Relaxed crystal structures

BaGeO3 (P63/mmc), relaxed in r2SCAN:
{"group": "P6_3/mmc", "cell": {"a": 5.754, "c": 4.911}, "sites": [["Ba", "2c", "1/3", "2/3", 0.25], ["Ge", "2a", 0, 0, 0], ["O", "6h", 0.8531, 0.7062, 0.25]]}

Ba2ZnTeO6 (Fm-3m), relaxed in HSEsol:
{"group": "Fm-3m", "cell": {"a": 8.058}, "sites": [["Ba", "8c", 0.25, 0.25, 0.25], ["Zn", "4a", 0, 0, 0], ["Te", "4b", 0.5, 0.5, 0.5], ["O", "24e", 0.2621, 0, 0]]}

Ba2ZnTeO6 (R-3m), relaxed in HSEsol:
{"group": "R-3m", "cell": {"a": 5.769, "c": 28.418}, "sites": [["Ba", "6c", 0, 0, 0.1275], ["Ba", "6c", 0, 0, 0.2808], ["Zn", "6c", 0, 0, 0.4032], ["Te", "3a", 0, 0, 0], ["Te", "3b", 0, 0, 0.5], ["O", "18h", 0.1549, 0.8451, 0.0391], ["O", "18h", 0.4866, 0.5134, 0.1265]]}
